Relaxed point defects in Ag2Ga3Mg2NaS8 (P2)

Each is one defect in a periodic cell, named by the atoms that it adds and removes. Nearby atoms may have rearranged, and its site needn't be the most stable one. Unless it was free, the lattice is the bulk crystal's, which may come from another functional.

One S vacancy (Ag8Ga12Mg8Na4S31, charge +2), relaxed in r2SCAN:
63
Lattice="0.0429 0 -11.469 0.0214 -10.8605 -5.7345 -11.4415 0 -5.7316" pbc="T T T"
S -7.265 -9.447 -18.651
S -9.945 -6.955 -18.459
Ga -8.552 -8.297 -17.17
Ga -2.83 -8.328 -17.219
Ga -5.667 -5.601 -17.227
S -7.134 -6.916 -15.968
S -4.059 -9.528 -15.756
S -4.402 -4.409 -15.777
S -10.163 -4.341 -15.815
S -9.779 -9.513 -15.745
S -7.12 -1.31 -15.506
Mg -2.807 -5.665 -14.371
Mg -8.537 -5.539 -14.442
Mg -11.373 -2.779 -14.351
Mg -5.597 -2.813 -14.353
Ag -5.729 -8.274 -14.319
Ag -0.307 -8.001 -14.077
Ga -8.188 -0.405 -13.838
S -4.212 -1.32 -13.097
S -6.923 -4.376 -12.952
S -9.974 -1.308 -13.019
S -1.231 -4.393 -12.948
S -7.283 -9.653 -12.847
S -1.621 -9.62 -12.822
S -9.974 -6.877 -12.823
S -4.23 -6.941 -12.724
Ga -8.224 -7.921 -11.927
Ag -0.233 -0.379 -11.712
Ga 0.016 -5.595 -11.498
Ga -5.619 -5.548 -11.504
Ag -5.692 -0.134 -11.484
Ga -2.847 -8.316 -11.448
Na -8.58 -2.895 -11.404
Na -2.78 -2.766 -11.422
S -7.132 -6.906 -10.259
S -1.443 -6.902 -10.25
S -4.075 -9.553 -10.021
S -10.196 -4.424 -9.965
S -4.436 -4.367 -10.008
S -7.189 -1.304 -9.852
S -1.373 -1.253 -9.76
Ag -0.035 -8.266 -8.664
Ga -8.596 -0.06 -8.653
Ag -5.639 -8.232 -8.642
Mg -8.582 -5.648 -8.586
Mg -2.831 -5.631 -8.599
Mg -5.737 -2.778 -8.629
Ga -2.868 -0.041 -8.602
S -4.244 -1.358 -7.423
S -9.944 -1.304 -7.368
S -1.628 -9.514 -7.204
S -6.969 -4.403 -7.218
S -1.186 -4.387 -7.221
S -4.248 -6.916 -6.98
Na -2.821 -2.8 -5.76
Ga 0.021 -5.569 -5.731
Na -8.533 -2.773 -5.742
Ag -5.59 -0.193 -5.699
Ag 0.001 -0.116 -5.617
S -1.407 -6.961 -4.547
S -1.478 -1.346 -4.047
Ga -2.873 -0.061 -2.863
Mg 0.005 -2.775 -2.841

One S vacancy (Ag8Ga12Mg8Na4S31, charge -2), relaxed in r2SCAN:
63
Lattice="0.0429 0 -11.469 0.0214 -10.8605 -5.7345 -11.4415 0 -5.7316" pbc="T T T"
Ag -10.581 -10.741 -22.323
Ag -10.25 -8.728 -20.559
S -7.376 -9.658 -18.626
S -9.958 -7.048 -18.548
Ga -8.519 -8.366 -17.219
Ga -2.768 -8.312 -17.202
Ga -5.664 -5.633 -17.234
S -7.163 -6.899 -15.983
S -10.217 -4.351 -15.898
S -9.805 -9.548 -15.773
S -4.413 -4.413 -15.771
S -4.043 -9.498 -15.743
S -7.25 -1.317 -15.475
Mg -2.787 -5.723 -14.402
Mg -8.551 -5.481 -14.422
Mg -5.679 -2.72 -14.377
Ga -9.03 -0.151 -14.364
Ga -2.743 -10.825 -14.317
Ag -5.772 -8.299 -14.291
Ga -8.571 -10.824 -14.244
S -4.215 -1.294 -13.111
S -1.486 -9.429 -12.969
S -6.853 -4.378 -12.978
S -1.245 -4.4 -12.982
S -10.028 -6.66 -12.89
S -9.973 -1.715 -12.921
S -7.474 -9.421 -12.819
S -4.205 -6.939 -12.719
Ga 0.016 -5.669 -11.578
Ga -2.808 -8.367 -11.498
Ga -5.663 -5.611 -11.467
Na -2.736 -2.704 -11.454
Ga -9.041 -8.287 -11.356
Ag -5.73 -0.108 -11.431
Na -8.401 -2.955 -11.328
S -7.16 -6.885 -10.307
S -1.427 -6.944 -10.261
S -4.072 -9.534 -10.025
S -10.232 -4.386 -9.958
S -4.397 -4.332 -10.026
S -1.322 -1.162 -9.839
S -7.2 -1.287 -9.707
Mg -8.562 -5.715 -8.663
Ga -2.825 -10.857 -8.565
Ag -5.885 -8.329 -8.637
Ag 0.015 -8.265 -8.557
Mg -2.879 -5.693 -8.63
Mg -0.061 -2.824 -8.608
Mg -5.658 -2.737 -8.582
Mg -11.427 -2.711 -8.549
S -4.235 -1.212 -7.386
S -10.069 -1.158 -7.263
S -6.941 -4.41 -7.243
S -1.387 -4.368 -7.2
S -1.564 -9.58 -7.11
S -4.283 -6.992 -7.003
Ag -0.003 -0.178 -5.861
Ga -0.036 -5.554 -5.781
Na -8.531 -2.746 -5.813
Na -2.883 -2.704 -5.703
Ag -5.884 -0.142 -5.73
S -1.349 -6.999 -4.498
S -1.449 -1.271 -4.052

One S vacancy (Ag8Ga12Mg8Na4S31, charge +1, atomic moments summing to 0.6 μB), relaxed in r2SCAN:
63
Lattice="0.0429 0 -11.469 0.0214 -10.8605 -5.7345 -11.4415 0 -5.7316" pbc="T T T"
S -7.255 -9.442 -18.648
S -9.944 -6.948 -18.454
Ga -8.552 -8.3 -17.164
Ga -2.862 -8.322 -17.201
Ga -5.68 -5.595 -17.242
Na -8.487 -2.767 -17.202
S -7.13 -6.912 -15.983
S -4.421 -4.407 -15.769
S -10.149 -4.347 -15.793
S -9.752 -9.541 -15.734
S -4.099 -9.501 -15.723
S -7.111 -1.33 -15.474
Mg -2.841 -5.671 -14.35
Mg -8.545 -5.591 -14.358
Mg -11.389 -2.774 -14.357
Mg -5.591 -2.818 -14.317
Ag -5.859 -8.323 -14.217
Ag -0.32 -7.975 -14.073
Ga -8.174 -0.414 -13.807
S -4.2 -1.305 -13.086
S -9.982 -1.307 -13.017
S -1.264 -4.401 -12.916
S -6.903 -4.341 -12.917
S -7.321 -9.859 -12.774
S -1.629 -9.612 -12.816
S -10.034 -6.863 -12.784
S -4.243 -6.944 -12.707
Ga -7.887 -7.702 -12.35
Ga 0.022 -5.591 -11.48
Ag -5.694 -0.126 -11.469
Ga -2.856 -8.306 -11.441
Ga -5.633 -5.543 -11.444
Na -8.652 -2.959 -11.421
Na -2.743 -2.703 -11.399
S -7.119 -6.899 -10.284
S -1.432 -6.916 -10.237
S -4.082 -9.559 -10.018
S -4.378 -4.335 -10.017
S -10.249 -4.457 -9.949
S -7.21 -1.381 -9.92
S -1.314 -1.169 -9.774
Ag -5.656 -8.191 -8.678
Mg -5.728 -2.786 -8.66
Ga -8.549 -0.113 -8.65
Ag 0.023 -8.247 -8.639
Mg -8.564 -5.676 -8.636
Mg -2.819 -5.617 -8.595
Ga -2.865 -0.023 -8.616
S -4.218 -1.379 -7.456
S -9.952 -1.379 -7.421
S -1.643 -9.485 -7.199
S -6.974 -4.391 -7.235
S -1.234 -4.335 -7.205
S -4.256 -6.91 -6.991
Ga -0.007 -5.594 -5.763
Na -2.853 -2.782 -5.723
Ag -5.547 -0.26 -5.675
Ag 0.001 -0.095 -5.612
S -1.465 -6.945 -4.533
S -1.483 -1.33 -4.039
Mg -0.035 -2.819 -2.851
Ga -2.87 -0.04 -2.852
Ag -0.232 -0.355 -0.313

One S vacancy (Ag8Ga12Mg8Na4S31, charge -1, atomic moments summing to 0.7 μB), relaxed in r2SCAN:
63
Lattice="0.0429 0 -11.469 0.0214 -10.8605 -5.7345 -11.4415 0 -5.7316" pbc="T T T"
Ag -10.572 -10.645 -22.365
Ag -10.366 -8.691 -20.546
S -7.356 -9.63 -18.642
S -9.96 -7.029 -18.548
Ga -8.539 -8.357 -17.222
Ga -2.768 -8.324 -17.205
Ga -5.666 -5.628 -17.226
S -7.151 -6.936 -15.993
S -9.804 -9.539 -15.767
S -4.045 -9.528 -15.766
S -10.194 -4.409 -15.834
S -4.435 -4.412 -15.748
S -7.245 -1.256 -15.527
Ga -2.708 -10.824 -14.355
Mg -2.799 -5.712 -14.367
Mg -8.566 -5.62 -14.38
Mg -5.73 -2.735 -14.371
Ga -8.574 -10.84 -14.257
Ag -5.734 -8.3 -14.311
Ga -8.853 -0.062 -14.339
S -4.235 -1.321 -13.131
S -1.489 -9.4 -13.001
S -6.931 -4.398 -12.968
S -9.988 -1.522 -12.996
S -1.245 -4.386 -12.948
S -7.438 -9.452 -12.831
S -10.031 -6.793 -12.783
S -4.239 -6.945 -12.705
Ga 0.009 -5.662 -11.552
Ga -2.812 -8.359 -11.505
Ga -5.729 -5.64 -11.471
Ga -8.955 -8.404 -11.359
Na -8.481 -2.872 -11.386
Na -2.765 -2.688 -11.415
Ag -5.72 -0.153 -11.445
S -7.228 -6.941 -10.27
S -1.437 -6.945 -10.255
S -4.065 -9.551 -10.046
S -10.229 -4.36 -9.965
S -4.453 -4.373 -10.034
S -1.236 -1.115 -9.886
S -7.207 -1.29 -9.724
Ag -5.814 -8.317 -8.647
Ag -0.015 -8.274 -8.568
Mg -8.562 -5.656 -8.636
Mg -2.877 -5.677 -8.626
Mg -0.025 -2.804 -8.625
Mg -5.667 -2.74 -8.594
S -4.171 -1.25 -7.435
S -10.066 -1.149 -7.255
S -6.945 -4.386 -7.217
S -1.328 -4.372 -7.205
S -1.576 -9.598 -7.116
S -4.269 -6.976 -6.989
Na -8.576 -2.771 -5.779
Ag -5.784 -0.133 -5.785
Ag -0.05 -0.111 -5.824
Ga -0.035 -5.573 -5.745
Na -2.876 -2.741 -5.7
S -1.351 -7.013 -4.47
S -1.452 -1.277 -4.062
Mg 0.001 -2.703 -2.804
Ga -2.856 -0.017 -2.837

One Mg vacancy (Ag8Ga12Mg7Na4S32, charge -2), relaxed in r2SCAN:
63
Lattice="0.0429 0 -11.469 0.0214 -10.8605 -5.7345 -11.4415 0 -5.7316" pbc="T T T"
Ag -11.308 -8.201 -20.031
S -7.308 -9.526 -18.633
S -9.92 -6.85 -18.426
Na -8.536 -2.869 -17.257
Ga -2.805 -8.316 -17.206
Ga -8.574 -8.234 -17.24
Ga -11.37 -5.648 -17.194
Ga -5.635 -5.54 -17.172
Ag -11.355 -0.118 -17.219
S -7.118 -6.915 -15.948
S -4.037 -9.556 -15.767
S -9.747 -9.545 -15.783
S -10.174 -4.39 -15.701
S -4.341 -4.412 -15.662
S -7.162 -1.335 -15.562
Ag -11.392 -8.288 -14.355
Mg -5.667 -2.78 -14.355
Ag -5.699 -8.287 -14.341
Mg -8.549 -5.656 -14.333
Mg -2.738 -5.686 -14.303
Ga -8.539 -0.034 -14.338
S -9.909 -1.347 -13.115
S -4.232 -1.295 -13.129
S -6.923 -4.388 -12.971
S -7.335 -9.536 -12.888
S -1.56 -9.526 -12.91
S -1.206 -4.384 -12.887
S -9.982 -6.922 -12.724
S -4.21 -6.949 -12.721
Ga -2.827 -8.33 -11.47
Ga -5.727 -5.65 -11.481
Na -2.821 -2.763 -11.465
Ag -11.402 -0.15 -11.477
Ag -5.729 -0.117 -11.475
Ga -8.517 -8.23 -11.435
Na -8.551 -2.872 -11.397
S -1.446 -6.945 -10.22
S -7.184 -6.84 -10.242
S -10.288 -4.372 -10.088
S -4.45 -4.383 -10.058
S -9.774 -9.531 -10.039
S -4.084 -9.53 -10.023
S -7.14 -1.318 -9.787
S -1.403 -1.287 -9.814
Ag -5.784 -8.198 -8.659
Mg -2.919 -5.684 -8.637
Mg -11.425 -2.829 -8.649
Mg -5.705 -2.826 -8.553
Mg 0.018 -2.781 -8.583
Ga -8.559 -0.045 -8.602
Ga -2.814 -0.032 -8.6
S -9.976 -1.328 -7.422
S -4.209 -1.308 -7.4
S -1.314 -4.412 -7.279
S -1.605 -9.55 -7.17
S -6.848 -4.365 -7.116
S -4.262 -6.954 -6.952
Ga -0.019 -5.543 -5.771
Na -2.841 -2.815 -5.727
Ag -5.722 -0.145 -5.749
S -1.437 -6.954 -4.519
S -1.464 -1.299 -4.072
Ga -2.865 -0.032 -2.87

One Ga vacancy (Ag8Ga11Mg8Na4S32, charge -3), relaxed in r2SCAN:
63
Lattice="0.0429 0 -11.469 0.0214 -10.8605 -5.7345 -11.4415 0 -5.7316" pbc="T T T"
Ag -11.364 -8.453 -20.157
S -7.286 -9.564 -18.607
S -9.943 -6.928 -18.452
Ga -8.532 -8.321 -17.206
Ga -2.773 -8.31 -17.2
Ga -11.373 -5.614 -17.203
Ga -5.695 -5.613 -17.205
Na -8.531 -2.747 -17.198
S -7.131 -6.921 -15.952
S -9.772 -9.569 -15.804
S -4.027 -9.542 -15.774
S -10.153 -4.389 -15.729
S -4.429 -4.389 -15.744
S -7.136 -1.298 -15.513
Ga -8.649 -0.005 -14.375
Ag -5.716 -8.434 -14.273
Ag -11.287 -8.172 -14.296
Mg -2.814 -5.664 -14.337
Mg -5.693 -2.759 -14.33
Mg -8.59 -5.728 -14.22
S -9.916 -1.416 -13.1
S -4.193 -1.305 -13.132
S -6.877 -4.398 -12.953
S -1.594 -9.543 -12.892
S -7.475 -9.438 -12.921
S -1.198 -4.39 -12.932
S -4.216 -6.905 -12.7
S -9.955 -6.918 -12.627
Ag -5.902 -10.851 -11.579
Ga -11.389 -5.622 -11.568
Ga -2.852 -8.309 -11.473
Na -8.549 -2.917 -11.461
Na -2.775 -2.757 -11.483
Ag -11.389 -0.16 -11.506
Ag -5.711 -0.154 -11.455
Ag -11.207 -10.844 -11.383
Ga -5.715 -5.612 -11.37
S -7.148 -6.902 -10.303
S -1.411 -6.941 -10.231
S -9.634 -9.45 -10.016
S -4.083 -9.534 -10.026
S -10.232 -4.4 -9.987
S -4.361 -4.333 -10.006
S -7.177 -1.399 -9.843
S -1.399 -1.266 -9.832
Ag -5.811 -8.181 -8.662
Mg -8.523 -5.727 -8.71
Mg -2.836 -5.656 -8.601
Mg -11.413 -2.761 -8.607
Mg -5.674 -2.774 -8.605
Mg 0.003 -2.777 -8.6
Ga -2.832 -0.05 -8.602
Ga -8.451 0 -8.564
S -9.958 -1.307 -7.429
S -4.262 -1.272 -7.374
S -1.575 -9.528 -7.176
S -6.96 -4.385 -7.207
S -1.305 -4.34 -7.197
S -4.261 -6.942 -6.972
Na -2.886 -2.756 -5.715
S -1.455 -6.908 -4.5
S -1.459 -1.3 -4.077
Ga -2.847 -0.003 -2.868

One Ga vacancy (Ag8Ga11Mg8Na4S32, charge -2, atomic moments summing to 0.7 μB), relaxed in r2SCAN:
63
Lattice="0.0429 0 -11.469 0.0214 -10.8605 -5.7345 -11.4415 0 -5.7316" pbc="T T T"
Ag -11.274 -8.404 -20.137
S -7.299 -9.552 -18.647
S -9.931 -6.915 -18.452
Ga -8.534 -8.324 -17.21
Ga -2.771 -8.291 -17.198
Ga -11.384 -5.605 -17.202
Ga -5.686 -5.617 -17.193
Na -8.528 -2.764 -17.192
Ag -11.325 -0.091 -17.18
S -7.125 -6.95 -15.943
S -9.773 -9.565 -15.798
S -4.035 -9.533 -15.782
S -10.146 -4.392 -15.734
S -4.421 -4.393 -15.742
S -7.1 -1.291 -15.545
Ga -8.598 -0.056 -14.362
Ga -8.442 -10.852 -14.313
Ag -5.745 -8.466 -14.254
Ag -11.281 -8.147 -14.292
Mg -2.813 -5.665 -14.331
Mg -5.68 -2.773 -14.327
Mg -8.598 -5.73 -14.221
S -9.904 -1.41 -13.101
S -4.192 -1.301 -13.134
S -6.888 -4.405 -12.952
S -1.565 -9.511 -12.91
S -7.509 -9.439 -12.88
S -1.208 -4.378 -12.922
S -4.234 -6.921 -12.702
S -9.953 -6.912 -12.615
Ag -5.875 -10.825 -11.605
Ga -11.387 -5.609 -11.558
Ga -2.841 -8.296 -11.476
Na -8.544 -2.914 -11.454
Na -2.786 -2.742 -11.461
Ag -11.393 -0.158 -11.517
Ag -5.72 -0.158 -11.474
Ga -5.738 -5.632 -11.376
S -7.161 -6.916 -10.269
S -1.408 -6.938 -10.228
S -9.749 -9.63 -10.067
S -4.077 -9.538 -10.046
S -10.226 -4.386 -9.979
S -4.385 -4.343 -10.015
S -7.177 -1.378 -9.84
S -1.387 -1.243 -9.803
Ag -5.767 -8.173 -8.656
Mg -8.511 -5.684 -8.695
Mg -2.837 -5.64 -8.605
Mg -11.419 -2.76 -8.6
Mg -5.673 -2.772 -8.608
Mg 0.022 -2.795 -8.593
Ga -2.835 -0.002 -8.593
S -9.948 -1.294 -7.416
S -4.25 -1.259 -7.386
S -1.584 -9.514 -7.189
S -6.948 -4.377 -7.189
S -1.301 -4.332 -7.192
S -4.252 -6.933 -6.971
Na -2.882 -2.744 -5.709
S -1.434 -6.917 -4.49
S -1.444 -1.288 -4.078
Ga -2.851 -0.006 -2.88

One interstitial S atom (Ag8Ga12Mg8Na4S33, charge -2), relaxed in r2SCAN:
65
Lattice="0.0429 0 -11.469 0.0214 -10.8605 -5.7345 -11.4415 0 -5.7316" pbc="T T T"
Ag -11.349 -8.256 -20.001
S -7.382 -9.56 -18.727
S -9.895 -6.887 -18.432
Ag -5.47 -10.793 -17.529
Ag -11.349 -0.314 -17.307
Ga -2.748 -8.442 -17.227
Ga -8.516 -8.32 -17.198
Ga -11.397 -5.64 -17.176
Na -8.485 -2.832 -17.221
Ga -5.59 -5.74 -17.009
S -9.815 -9.571 -15.831
S -3.948 -9.616 -15.765
S -7.098 -7.095 -15.839
S -10.116 -4.44 -15.738
S -4.284 -4.511 -15.629
S -7.099 -1.286 -15.59
Ga -8.618 -0.079 -14.451
Mg -5.654 -2.855 -14.432
Ga -8.491 -10.788 -14.346
Mg -8.557 -5.72 -14.295
Ag -5.498 -8.358 -14.168
Mg -2.737 -5.814 -14.226
S -9.943 -1.403 -13.207
S -4.164 -1.396 -13.236
S -6.997 -4.349 -13.037
S -1.527 -9.619 -12.92
S -1.151 -4.403 -12.912
S -7.41 -9.426 -12.79
S -10.045 -6.951 -12.719
S -4.171 -6.912 -12.646
Na -7.882 -1.894 -11.697
Ga -2.831 -8.321 -11.592
Na -2.859 -2.872 -11.498
Ag -11.377 -0.232 -11.533
Ga -8.662 -8.245 -11.383
Ga -6.479 -4.905 -10.884
S -1.407 -6.993 -10.259
S -10.491 -4.486 -10.156
S -9.92 -9.597 -10.07
S -4.025 -9.549 -10.068
S -7.279 -6.954 -10.089
S -4.449 -4.35 -9.978
S -1.407 -1.404 -9.862
S -7.737 -3.497 -9.684
S -6.647 -0.513 -9.613
Mg -2.993 -5.799 -8.704
Mg -11.423 -2.822 -8.687
Ag -5.665 -8.305 -8.635
Ag 0.019 -8.315 -8.632
Mg -8.6 -5.441 -8.586
Mg 0.004 -2.893 -8.619
Mg -5.762 -2.688 -8.571
Ga -2.777 -0.135 -8.599
S -9.867 -1.38 -7.518
S -1.371 -4.521 -7.377
S -4.128 -1.381 -7.312
S -1.565 -9.66 -7.213
S -4.242 -7.061 -6.916
S -6.778 -4.498 -6.93
Ag -5.697 -0.059 -5.854
Ga -0.198 -5.678 -5.828
Na -2.798 -2.973 -5.731
S -1.466 -7.068 -4.514
S -1.443 -1.361 -4.154
Ga -2.829 -0.078 -2.967

One interstitial S atom (Ag8Ga12Mg8Na4S33, charge -1, atomic moments summing to 0.7 μB), relaxed in r2SCAN:
65
Lattice="0.0429 0 -11.469 0.0214 -10.8605 -5.7345 -11.4415 0 -5.7316" pbc="T T T"
Ag -11.36 -8.283 -20.025
S -7.36 -9.574 -18.705
S -9.907 -6.918 -18.427
Ag -5.476 -10.77 -17.441
Ag -11.37 -0.282 -17.279
Ga -2.792 -8.426 -17.21
Ga -8.511 -8.319 -17.202
Na -8.52 -2.8 -17.16
Ga -5.594 -5.729 -17.048
S -7.087 -7.072 -15.864
S -9.762 -9.591 -15.807
S -4.01 -9.599 -15.725
S -4.276 -4.494 -15.692
S -10.131 -4.43 -15.744
S -7.108 -1.283 -15.554
Mg -5.599 -2.837 -14.472
Ga -8.63 -0.05 -14.449
Ga -8.485 -10.81 -14.309
Mg -8.554 -5.7 -14.338
Ag -5.478 -8.251 -14.154
Mg -2.741 -5.789 -14.242
S -4.186 -1.37 -13.205
S -10.002 -1.339 -13.221
S -6.939 -4.371 -13.095
S -1.55 -9.615 -12.928
S -1.154 -4.397 -12.91
S -7.326 -9.454 -12.83
S -10.004 -6.965 -12.752
S -4.155 -6.855 -12.614
Na -7.822 -1.946 -11.974
Ga -2.835 -8.311 -11.585
Na -2.884 -2.895 -11.501
Ag -11.406 -0.186 -11.494
Ga -8.609 -8.249 -11.431
Ga 0.041 -5.641 -11.449
Ga -6.47 -4.891 -10.94
S -1.399 -6.995 -10.25
S -9.878 -9.568 -10.102
S -4.02 -9.546 -10.059
S -7.267 -6.91 -10.111
S -10.453 -4.578 -10.037
S -4.489 -4.352 -9.946
S -1.449 -1.4 -9.872
S -7.867 -3.418 -9.828
S -6.728 -0.824 -9.657
Ag -5.691 -8.312 -8.659
Mg -2.955 -5.789 -8.686
Mg -11.409 -2.811 -8.652
Ag 0.015 -8.35 -8.641
Mg -0.008 -2.871 -8.637
Ga -2.802 -0.146 -8.586
Mg -8.575 -5.466 -8.53
Mg -5.736 -2.814 -8.464
S -9.865 -1.368 -7.477
S -1.319 -4.52 -7.337
S -4.151 -1.39 -7.294
S -1.59 -9.64 -7.182
S -4.264 -7.05 -6.939
S -6.854 -4.47 -6.934
Ga -0.129 -5.715 -5.833
Ag -5.683 -0.093 -5.791
Na -2.745 -2.935 -5.732
S -1.468 -7.06 -4.521
S -1.431 -1.352 -4.112
Ga -2.834 -0.071 -2.939

One interstitial Ag atom (Ag9Ga12Mg8Na4S32, charge +1), relaxed in r2SCAN:
65
Lattice="0.0429 0 -11.469 0.0214 -10.8605 -5.7345 -11.4415 0 -5.7316" pbc="T T T"
Ag -11.274 -8.278 -20.136
S -7.261 -9.567 -18.644
S -9.936 -6.956 -18.43
Ga -8.446 -8.273 -17.251
Ga -2.826 -8.312 -17.178
Ga -11.395 -5.642 -17.177
Ga -5.622 -5.568 -17.191
Na -8.56 -2.796 -17.18
Ag -11.379 -0.191 -17.198
S -7.068 -6.9 -15.988
Ag -11.313 -10.699 -15.764
S -4.141 -9.533 -15.812
S -10.141 -4.444 -15.731
S -4.371 -4.413 -15.698
S -7.051 -1.377 -15.578
S -9.492 -9.251 -15.494
Ga -8.418 -0.09 -14.391
Ag -5.697 -8.235 -14.307
Mg -8.539 -5.722 -14.328
Mg -2.813 -5.709 -14.276
Mg -11.375 -2.83 -14.334
Mg -5.666 -2.847 -14.299
S -9.745 -1.46 -13.16
S -1.815 -9.302 -13.069
S -4.247 -1.401 -13.026
S -6.967 -4.423 -12.919
S -1.215 -4.427 -12.876
Ag -0.004 -10.771 -12.781
S -7.191 -9.55 -12.768
S -9.951 -6.944 -12.641
S -4.274 -6.921 -12.627
Ag -5.736 -0.169 -11.47
Ga -8.517 -8.316 -11.422
Ga -2.894 -8.281 -11.357
Ga -5.723 -5.589 -11.428
Na -2.774 -2.803 -11.373
Na -8.516 -2.885 -11.344
S -7.169 -6.904 -10.168
S -1.419 -6.944 -10.182
S -9.737 -9.618 -10.035
S -4.085 -9.562 -9.952
S -4.455 -4.386 -9.981
S -10.208 -4.405 -9.944
S -7.16 -1.31 -9.772
S -1.388 -1.268 -9.733
Ga -2.944 -0.027 -8.674
Ag -5.696 -8.222 -8.568
Mg -2.833 -5.624 -8.584
Mg -5.705 -2.785 -8.58
Ag -0.098 -8.229 -8.459
Mg -8.567 -5.629 -8.549
Ga -8.417 -0.026 -8.471
S -9.957 -1.294 -7.415
S -4.204 -1.344 -7.402
S -6.951 -4.37 -7.162
S -1.191 -4.404 -7.186
S -1.644 -9.612 -7.097
S -4.22 -6.903 -6.961
Na -2.857 -2.863 -5.77
Ga 0.021 -5.617 -5.697
Ag -5.596 -0.196 -5.704
S -1.443 -6.948 -4.48
S -1.598 -1.414 -3.997
Mg -0.015 -2.823 -2.802
Ga -2.956 -0.086 -2.754

One interstitial Mg atom (Ag8Ga12Mg9Na4S32, charge +2), relaxed in r2SCAN:
65
Lattice="0.0429 0 -11.469 0.0214 -10.8605 -5.7345 -11.4415 0 -5.7316" pbc="T T T"
S -7.344 -9.489 -18.633
S -9.987 -6.87 -18.442
Ga -2.814 -8.315 -17.208
Ga -8.537 -8.085 -17.198
Ga -5.627 -5.552 -17.231
Na -8.528 -2.826 -17.189
S -7.091 -6.865 -15.956
S -9.718 -9.498 -15.762
S -4.03 -9.544 -15.755
S -4.387 -4.36 -15.775
S -10.161 -4.378 -15.71
S -7.114 -1.303 -15.582
Ga -8.538 0 -14.523
Ag -5.658 -8.255 -14.364
Mg -5.649 -2.783 -14.364
Ag 0.037 -8.257 -14.33
Mg -8.545 -5.64 -14.334
Mg -2.817 -5.627 -14.333
S -9.835 -1.323 -13.102
S -4.202 -1.333 -13.142
S -6.859 -4.448 -12.99
S -7.267 -9.494 -12.865
S -1.59 -9.534 -12.917
S -1.246 -4.357 -12.895
S -4.206 -6.954 -12.716
S -9.965 -6.911 -12.71
Ga -8.553 -8.261 -11.467
Ga -2.813 -8.316 -11.463
Ga -5.644 -5.64 -11.484
Na -8.557 -3.213 -11.46
Mg -8.55 -0.194 -11.468
Ag -5.554 -0.126 -11.463
Ag 0 -0.138 -11.479
Ga -0.005 -5.552 -11.441
Na -2.795 -2.723 -11.412
S -7.151 -6.909 -10.218
S -1.412 -6.934 -10.222
S -9.834 -9.499 -10.068
S -4.047 -9.568 -10.049
S -4.422 -4.401 -10.037
S -10.261 -4.449 -9.942
S -7.258 -1.318 -9.837
S -1.354 -1.297 -9.739
Ag -5.63 -8.234 -8.665
Mg -5.68 -2.837 -8.65
Ag -0.029 -8.232 -8.557
Mg -2.84 -5.663 -8.599
Mg -8.576 -5.641 -8.595
Ga -2.826 -0.057 -8.602
Mg 0.011 -2.835 -8.547
Ga -8.557 -0.002 -8.412
S -4.286 -1.317 -7.465
S -9.973 -1.315 -7.35
S -1.613 -9.555 -7.155
S -6.958 -4.378 -7.223
S -1.257 -4.398 -7.166
S -4.266 -6.938 -6.978
Na -2.862 -2.724 -5.756
Ag -5.661 -0.146 -5.755
Ag -0.107 -0.133 -5.771
Ga -0.033 -5.638 -5.721
S -1.47 -6.95 -4.483
S -1.439 -1.317 -4.06
Ga -2.848 -0.041 -2.866
Mg -0.015 -2.782 -2.831

One interstitial Ga atom (Ag8Ga13Mg8Na4S32, charge +3), loosely relaxed in r2SCAN:
65
Lattice="0.0429 0 -11.469 0.0214 -10.8605 -5.7345 -11.4415 0 -5.7316" pbc="T T T"
Ga -8.579 -10.684 -20.058
S -7.277 -9.469 -18.633
S -9.953 -6.895 -18.412
Ga -8.542 -8.264 -17.183
Ga -2.806 -8.27 -17.197
Ga -5.678 -5.679 -17.193
Na -8.707 -2.671 -17.088
S -7.139 -6.903 -15.924
S -4.41 -4.36 -15.756
S -9.725 -9.488 -15.704
S -4.063 -9.481 -15.747
S -10.18 -4.369 -15.702
Ga -2.756 -10.695 -14.322
Ag -11.404 -8.223 -14.34
Ag -5.657 -8.183 -14.324
Ag 0.05 -8.206 -14.338
Mg -8.561 -5.596 -14.314
Mg -2.722 -5.58 -14.313
Mg -5.645 -2.724 -14.243
S -9.835 -1.29 -13.219
S -4.207 -1.239 -13.11
S -6.957 -4.299 -12.931
S -1.177 -4.308 -12.906
S -7.204 -9.489 -12.779
S -1.544 -9.481 -12.833
S -9.942 -6.905 -12.695
S -4.24 -6.802 -12.724
Ga -5.683 -10.639 -11.463
Ga -2.833 -8.177 -11.528
Ga -11.419 -5.566 -11.465
Ga 0.029 -5.561 -11.453
Ga -5.694 -5.483 -11.456
Na -2.812 -2.735 -11.46
Ag -11.264 -0.101 -11.503
Ag -5.687 -0.06 -11.479
Ag -0.109 -0.097 -11.459
Ga -8.546 -8.173 -11.387
Na -8.566 -2.728 -11.424
S -1.445 -6.9 -10.221
S -7.151 -6.795 -10.185
S -9.833 -9.482 -10.082
S -4.174 -9.491 -10.138
S -10.218 -4.31 -10.013
S -4.431 -4.309 -9.976
S -7.138 -1.228 -9.808
S -1.519 -1.27 -9.707
Mg -5.73 -2.729 -8.657
Ag -5.727 -8.173 -8.6
Mg -8.679 -5.576 -8.596
Mg -2.829 -5.609 -8.595
Mg 0.024 -2.743 -8.587
Ga -8.565 -0.044 -8.591
S -9.993 -1.206 -7.347
S -1.649 -9.468 -7.215
S -6.983 -4.357 -7.164
S -1.216 -4.372 -7.211
S -4.43 -1.03 -7.225
S -4.256 -6.908 -6.982
Na -2.709 -2.711 -5.789
Ag -5.762 -2.685 -5.697
S -1.442 -6.893 -4.502
S -6.975 -1.01 -4.201
S -1.423 -1.194 -4.123
Mg 0.001 -2.682 -2.863
Ga -2.838 -0.039 -2.862
